Relaxed crystal structures

InAlB2O6 (C2/c), relaxed in r2SCAN:
{"group": "C2/c", "cell": {"a": 8.887, "b": 8.093, "c": 4.836, "beta": 106.25}, "sites": [["Al", "4e", 0, 0.9014, 0.25], ["In", "4e", 0, 0.3228, 0.25], ["B", "8f", 0.2877, 0.0904, 0.2244], ["O", "8f", 0.1164, 0.086, 0.1376], ["O", "8f", 0.3631, 0.2451, 0.3298], ["O", "8f", 0.3492, 0.029, 0.983]]}

ScAl3B4O12 (C2), relaxed in r2SCAN:
{"group": "C2", "cell": {"a": 8.717, "b": 7.953, "c": 4.67, "beta": 104.41}, "sites": [["Al", "2a", 0, 0.901, 0], ["Al", "2b", 0, 0.1, 0.5], ["Sc", "2a", 0, 0.3269, 0], ["Al", "2b", 0, 0.706, 0.5], ["B", "4c", 0.2942, 0.0881, 0.9746], ["B", "4c", 0.2941, 0.9099, 0.4665], ["O", "4c", 0.1195, 0.0888, 0.8879], ["O", "4c", 0.1165, 0.9057, 0.3919], ["O", "4c", 0.3771, 0.2344, 0.1204], ["O", "4c", 0.3672, 0.7577, 0.5926], ["O", "4c", 0.3578, 0.0472, 0.6976], ["O", "4c", 0.3422, 0.9497, 0.1931]]}

Al3B7O12N2 (P3m1), relaxed in r2SCAN:
{"group": "P3m1", "cell": {"a": 5.11, "c": 8.464}, "sites": [["Al", "1a", 0, 0, 0], ["Al", "1b", "1/3", "2/3", 0.0692], ["Al", "1c", "2/3", "1/3", 0.5722], ["B", "1a", 0, 0, 0.5042], ["B", "3d", 0.1736, 0.8264, 0.7523], ["B", "3d", 0.8312, 0.1688, 0.2695], ["O", "3d", 0.1754, 0.8246, 0.9251], ["O", "3d", 0.4903, 0.5097, 0.6959], ["O", "3d", 0.5089, 0.4911, 0.2109], ["O", "3d", 0.8417, 0.1583, 0.4428], ["N", "1a", 0, 0, 0.2111], ["N", "1a", 0, 0, 0.6894]]}

AlZrBO5 (C2/c), relaxed in r2SCAN:
{"group": "C2/c", "cell": {"a": 6.081, "b": 8.015, "c": 6.353, "beta": 111.7}, "sites": [["Zr", "4e", 0, 0.1627, 0.25], ["Al", "4b", 0, 0.5, 0], ["B", "4e", 0, 0.8252, 0.25], ["O", "4e", 0, 0.4126, 0.25], ["O", "8f", 0.1678, 0.0611, 0.9203], ["O", "8f", 0.3884, 0.2203, 0.3745]]}

BeAlZrBO6 (P-1), relaxed in r2SCAN:
{"group": "P-1", "cell": {"a": 6.039, "b": 6.007, "c": 4.916, "alpha": 101.99, "beta": 101.53, "gamma": 83.38}, "sites": [["Al", "2i", 0.0863, 0.905, 0.2506], ["Zr", "2i", 0.6736, 0.3269, 0.2458], ["B", "2i", 0.1992, 0.387, 0.2275], ["Be", "2i", 0.3852, 0.1876, 0.7226], ["O", "2i", 0.0292, 0.2155, 0.1364], ["O", "2i", 0.112, 0.6134, 0.3459], ["O", "2i", 0.3209, 0.3952, -0.0042], ["O", "2i", 0.2008, 0.0057, 0.6345], ["O", "2i", 0.6379, 0.1224, 0.8557], ["O", "2i", 0.3842, 0.3231, 0.4651]]}
